Relaxed structures: Pt2Si on AlSb(110)

The contact is strained to fit the semiconductor's face, in one or more orientations, and the learned potential PET-MAD chose the terminations. DFT then relaxed each cell, with the semiconductor's middle held.

A periodic cell with two interfaces (Al58Pt66Sb56Si24), relaxed in r2SCAN:
204
Lattice="4.3701 6.1803 0 -13.1104 6.1803 0 6.9966 -1.7831 43.0393" pbc="T T T"
Sb -2.185 1.545 1.093
Al -8.74 6.18 1.093
Al -4.37 6.18 1.093
Al 0 6.18 1.093
Al 4.37 6.18 1.093
Sb -10.925 7.725 1.093
Sb -6.555 7.725 1.093
Sb -2.185 7.725 1.093
Al -2.185 3.09 3.278
Al 2.185 3.09 3.278
Sb -8.74 4.635 3.278
Sb -4.37 4.635 3.278
Sb 0 4.635 3.278
Al -6.555 9.27 3.278
Al -2.185 9.27 3.278
Sb -8.74 10.815 3.278
Sb -2.185 1.545 5.463
Al -8.74 6.18 5.463
Al -4.37 6.18 5.463
Al 0 6.18 5.463
Al 4.37 6.18 5.463
Sb -10.925 7.725 5.463
Sb -6.555 7.725 5.463
Sb -2.185 7.725 5.463
Al -2.203 3.106 7.616
Al 2.196 3.077 7.641
Sb 0.001 4.608 7.61
Sb 4.393 4.592 7.608
Al -2.161 9.297 7.626
Sb -8.721 4.646 7.691
Sb -4.361 4.684 7.671
Al -6.525 9.244 7.685
Sb -2.169 1.474 9.716
Al 4.393 6.167 9.741
Sb 2.211 1.482 9.787
Al 0.004 6.172 9.753
Sb -2.137 7.767 9.804
Al -8.709 6.155 9.93
Al -4.324 6.237 9.869
Sb -6.545 7.757 9.943
Sb -0.008 4.525 11.843
Sb 4.234 4.51 11.826
Al -2.157 2.951 11.898
Al -1.984 9.427 11.884
Sb -4.136 4.706 12.036
Al 2.098 2.781 12.101
Sb -8.649 4.632 12.193
Al -6.492 9.248 12.224
Pt 2.14 4.83 13.543
Sb -6.214 6.883 13.945
Sb 1.914 0.932 14.145
Pt 5.712 4.538 14.056
Sb 1.954 7.721 14.183
Sb -2.004 8.48 14.378
Pt -8.845 5.942 14.527
Al -0.27 4.843 14.591
Al -3.967 5.215 14.819
Al 3.597 3.743 15.226
Al -5.44 9.89 15.319
Pt 3.724 6.243 15.448
Pt -6.318 4.67 15.526
Pt -0.186 7.051 15.536
Pt -7.654 8.386 15.541
Pt 1.266 3.082 15.556
Pt -2.213 3.752 15.584
Pt -4.154 7.662 15.553
Pt 3.201 1.354 16.972
Pt -4.487 3.102 17.142
Pt 5.395 4.517 17.086
Pt 1.527 5.374 17.072
Pt -2.288 6.089 17.116
Pt -0.624 2.16 17.238
Pt -6.118 6.815 17.251
Pt -3.938 9.919 17.275
Si 3.605 6.03 17.948
Si 1.431 2.931 17.964
Si -2.431 3.738 18.016
Si -6.225 4.524 18.037
Si -0.26 6.891 17.977
Si -4.068 7.599 18.046
Si -7.94 8.314 18.003
Si -5.672 11.464 17.984
Pt 1.305 0.589 18.837
Pt 3.434 3.707 18.844
Pt -0.383 4.526 18.817
Pt -4.19 5.295 18.924
Pt 1.778 7.565 18.877
Pt -2.015 8.356 18.908
Pt -5.913 9.124 18.919
Pt -8.034 6.002 18.957
Pt 5.21 2.057 20.548
Pt 1.372 2.85 20.469
Pt -2.439 3.637 20.513
Pt 3.607 5.935 20.49
Pt -0.266 6.721 20.518
Pt -6.242 4.387 20.578
Pt 7.398 5.154 20.556
Pt -4.08 7.518 20.567
Si -0.373 4.375 21.335
Si 1.805 7.446 21.35
Si 1.284 0.509 21.371
Si 3.435 3.542 21.386
Si -4.202 5.161 21.415
Si -2.017 8.231 21.426
Si -5.84 8.992 21.446
Si -8.024 5.879 21.466
Pt -0.518 2.015 22.239
Pt 1.696 5.08 22.214
Pt 3.344 1.2 22.294
Pt 5.489 4.299 22.274
Pt -2.154 5.88 22.296
Pt -5.978 6.646 22.341
Pt 0.032 8.973 22.287
Pt -3.776 9.725 22.345
Pt -0.355 4.282 23.842
Pt 1.76 7.296 23.844
Pt 1.296 0.358 23.874
Pt 3.432 3.428 23.908
Pt -4.235 5.032 23.935
Pt -7.999 5.739 24.015
Pt -2.047 8.132 23.96
Pt -5.805 8.867 23.997
Si -0.554 1.835 24.722
Si 3.294 1.079 24.814
Si 5.509 4.199 24.768
Si 1.676 5.001 24.764
Si -2.196 5.779 24.81
Si -0.051 8.882 24.832
Si -5.982 6.577 24.901
Si -3.822 9.632 24.97
Pt -2.298 3.398 25.436
Pt 5.28 1.913 25.645
Pt 1.4 2.694 25.589
Pt 3.741 5.712 25.551
Pt -0.157 6.543 25.639
Pt -6.12 4.276 25.775
Pt 7.503 4.971 25.783
Pt -3.892 7.287 25.757
Al -0.261 3.912 27.137
Pt 3.045 1.11 27.276
Pt -0.921 1.569 27.262
Pt 5.305 4.216 27.277
Pt 1.704 5.215 27.265
Pt -2.289 5.444 27.335
Pt 0.191 8.798 27.317
Pt -6.132 6.788 27.401
Pt -3.851 9.675 27.476
Al -4.737 4.896 27.87
Al 4.825 -0.283 28.21
Al 5.28 6.506 28.241
Al -0.223 6.531 28.312
Al -3.711 7.247 28.389
Sb 3.122 3.404 28.516
Sb 6.991 2.928 28.73
Sb -2.189 3.13 28.964
Sb -1.795 8.998 29.148
Sb 0.422 5.956 30.936
Sb 4.895 5.985 30.942
Sb 4.743 -0.317 30.969
Al 2.681 4.476 30.995
Sb -3.95 6.182 31.011
Al 6.958 4.298 31.171
Al -6.074 4.559 31.209
Al -1.831 4.566 31.254
Al 0.469 1.332 33.14
Al 4.752 1.261 33.155
Sb -1.761 2.821 33.247
Sb 2.637 2.889 33.16
Al 0.424 7.462 33.172
Sb 6.942 2.777 33.312
Al -3.918 7.556 33.281
Sb -1.707 9.063 33.276
Sb 4.787 -0.242 35.377
Al -6.112 4.429 35.432
Al -1.735 4.389 35.408
Al 2.637 4.399 35.379
Al 6.96 4.411 35.417
Sb -3.91 5.945 35.408
Sb 0.446 5.937 35.378
Sb 4.803 5.981 35.359
Al 0.441 1.307 37.577
Al 4.812 1.307 37.577
Sb -1.744 2.852 37.577
Sb 2.627 2.852 37.577
Sb 6.997 2.852 37.577
Al -3.929 7.487 37.577
Al 0.441 7.487 37.577
Sb -1.744 9.032 37.577
Sb 4.812 -0.238 39.762
Al -6.114 4.397 39.762
Al -1.744 4.397 39.762
Al 2.627 4.397 39.762
Al 6.997 4.397 39.762
Sb -3.929 5.942 39.762
Sb 0.441 5.942 39.762
Sb 4.812 5.942 39.762
Al 0.441 1.307 41.947
Al 4.812 1.307 41.947
Sb -1.744 2.852 41.947
Sb 2.627 2.852 41.947
Sb 6.997 2.852 41.947
Al -3.929 7.487 41.947
Al 0.441 7.487 41.947
Sb -1.744 9.032 41.947

A periodic cell with two interfaces (Al51Pt72Sb48Si30), relaxed in r2SCAN:
201
Lattice="0 6.1803 0 -17.4805 0 0 -4.0106 -0.1121 41.3954" pbc="T T T"
Al -17.48 0 1.093
Al -13.11 0 1.093
Al -8.74 0 1.093
Al -4.37 0 1.093
Sb -15.295 1.545 1.093
Sb -10.925 1.545 1.093
Sb -6.555 1.545 1.093
Sb -2.185 1.545 1.093
Al -15.295 3.09 3.278
Al -10.925 3.09 3.278
Al -6.555 3.09 3.278
Al -2.185 3.09 3.278
Sb -17.48 4.635 3.278
Sb -13.11 4.635 3.278
Sb -8.74 4.635 3.278
Sb -4.37 4.635 3.278
Al -17.48 0 5.463
Al -13.11 0 5.463
Al -8.74 0 5.463
Al -4.37 0 5.463
Sb -15.295 1.545 5.463
Sb -10.925 1.545 5.463
Sb -6.555 1.545 5.463
Sb -2.185 1.545 5.463
Al -6.539 3.114 7.641
Al -2.2 3.117 7.639
Sb -17.473 4.588 7.594
Sb -13.11 4.614 7.623
Sb -8.747 4.584 7.592
Al -15.288 3.073 7.666
Al -10.934 3.071 7.667
Sb -4.371 4.669 7.675
Al -17.483 0.059 9.643
Al -8.733 0.053 9.641
Al -13.111 0.019 9.747
Sb -2.169 1.604 9.845
Al -4.368 0.044 9.854
Sb -15.303 1.559 9.881
Sb -10.913 1.553 9.88
Sb -6.57 1.602 9.851
Sb -18.175 4.983 11.95
Sb -8.05 4.989 11.962
Sb -13.111 4.976 12.144
Sb -4.369 4.975 12.297
Al -1.516 1.909 12.444
Al -15.748 1.897 12.544
Al -10.474 1.899 12.542
Al -7.22 1.908 12.452
Pt -6.313 6.129 13.733
Pt -2.423 6.133 13.721
Pt -17.368 3.328 13.835
Pt -8.857 3.331 13.835
Pt -14.467 0.28 13.921
Pt -11.753 0.283 13.917
Pt -17.223 0.367 13.875
Pt -8.995 0.376 13.882
Pt -14.485 3.506 13.91
Pt -11.739 3.508 13.906
Pt -5.865 3.285 14.015
Pt -2.876 3.292 14.007
Al -4.366 1.321 14.409
Si -13.116 1.854 15.231
Si -18.841 1.784 15.266
Si -7.379 1.785 15.277
Si -15.954 4.935 15.295
Si -10.273 4.938 15.294
Si -4.377 4.773 15.486
Pt -5.854 0.271 16.572
Pt -2.894 0.27 16.557
Pt -17.427 3.346 16.63
Pt -8.797 3.346 16.627
Pt -17.438 0.256 16.655
Pt -14.548 0.292 16.69
Pt -11.684 0.295 16.686
Pt -8.792 0.253 16.662
Pt -5.885 3.302 16.735
Pt -2.855 3.304 16.725
Pt -14.547 3.359 16.669
Pt -11.68 3.359 16.661
Si -16.006 1.812 18.027
Si -10.224 1.812 18.02
Si -4.37 1.766 18.041
Si -18.894 4.877 18.026
Si -13.112 4.911 18.036
Si -7.335 4.878 18.029
Pt -5.842 0.231 19.368
Pt -2.907 0.227 19.358
Pt -17.478 0.262 19.386
Pt -14.572 0.261 19.415
Pt -11.662 0.266 19.409
Pt -8.755 0.258 19.398
Pt -17.475 3.338 19.384
Pt -8.756 3.339 19.379
Pt -5.832 3.33 19.424
Pt -2.915 3.334 19.419
Pt -14.566 3.356 19.396
Pt -11.666 3.354 19.385
Si -18.949 1.796 20.752
Si -13.118 1.805 20.756
Si -7.289 1.792 20.758
Si -16.033 4.883 20.759
Si -10.204 4.888 20.761
Si -4.378 4.876 20.773
Pt -14.573 0.248 22.134
Pt -5.83 0.239 22.142
Pt -2.916 0.239 22.133
Pt -17.485 0.259 22.11
Pt -11.657 0.261 22.122
Pt -8.744 0.25 22.134
Pt -17.489 3.334 22.125
Pt -14.571 3.344 22.122
Pt -11.656 3.344 22.102
Pt -8.748 3.35 22.119
Pt -5.842 3.321 22.146
Pt -2.943 3.314 22.154
Si -16.004 1.788 23.486
Si -10.208 1.803 23.484
Si -4.387 1.776 23.528
Si -18.924 4.895 23.475
Si -13.117 4.894 23.481
Si -7.287 4.901 23.519
Pt -17.473 0.278 24.834
Pt -11.685 0.266 24.838
Pt -11.694 3.343 24.814
Pt -14.572 0.239 24.87
Pt -8.787 0.247 24.876
Pt -5.828 0.234 24.941
Pt -2.9 0.334 24.949
Pt -17.443 3.328 24.856
Pt -14.561 3.343 24.853
Pt -5.91 3.291 24.869
Pt -8.824 3.385 24.854
Pt -2.859 3.48 24.946
Si -13.14 1.804 26.215
Si -7.42 1.842 26.229
Si -16.002 4.851 26.197
Si -10.309 4.915 26.244
Si -18.931 1.855 26.27
Si -4.538 4.689 26.272
Al -19.357 4.455 27.112
Al -3.644 0.789 27.282
Pt -17.576 0.039 27.516
Pt -11.719 0.326 27.588
Pt -8.983 0.385 27.636
Pt -17.214 3.086 27.622
Pt -8.992 3.321 27.635
Pt -11.72 3.358 27.565
Pt -14.576 0.201 27.651
Pt -6.114 0.426 27.739
Pt -14.504 3.353 27.653
Pt -6.187 3.449 27.686
Pt -3.849 4.821 28.596
Pt -19.722 2.373 28.708
Al -13.032 4.924 28.963
Al -7.644 4.983 28.969
Al -16.136 4.916 29.117
Al -7.592 1.879 29.325
Sb -10.535 1.847 29.392
Sb -15.734 1.758 29.452
Sb -4.758 2.033 29.533
Sb -19.227 -0.016 29.65
Al -19.404 3.003 31.213
Sb -4.179 4.571 31.497
Al -6.459 2.89 31.612
Sb -17.071 4.464 31.625
Sb -12.778 4.498 31.599
Sb -8.394 4.729 31.578
Al -14.925 2.938 31.799
Al -10.506 3.12 31.765
Sb -19.312 1.534 33.603
Al -3.96 6.085 33.708
Al -17.195 -0.09 33.752
Al -8.331 -0.046 33.814
Sb -10.55 1.424 33.794
Sb -6.155 1.432 33.801
Al -12.732 6.063 33.762
Sb -14.942 1.324 33.852
Al -19.306 2.978 35.933
Al -14.936 2.978 35.933
Al -10.566 2.978 35.933
Al -6.196 2.978 35.933
Sb -17.121 4.523 35.933
Sb -12.751 4.523 35.933
Sb -8.381 4.523 35.933
Sb -4.011 4.523 35.933
Sb -19.306 1.433 38.118
Sb -14.936 1.433 38.118
Sb -10.566 1.433 38.118
Sb -6.196 1.433 38.118
Al -17.121 6.068 38.118
Al -12.751 6.068 38.118
Al -8.381 6.068 38.118
Al -4.011 6.068 38.118
Al -19.306 2.978 40.303
Al -14.936 2.978 40.303
Al -10.566 2.978 40.303
Al -6.196 2.978 40.303
Sb -17.121 4.523 40.303
Sb -12.751 4.523 40.303
Sb -8.381 4.523 40.303
Sb -4.011 4.523 40.303
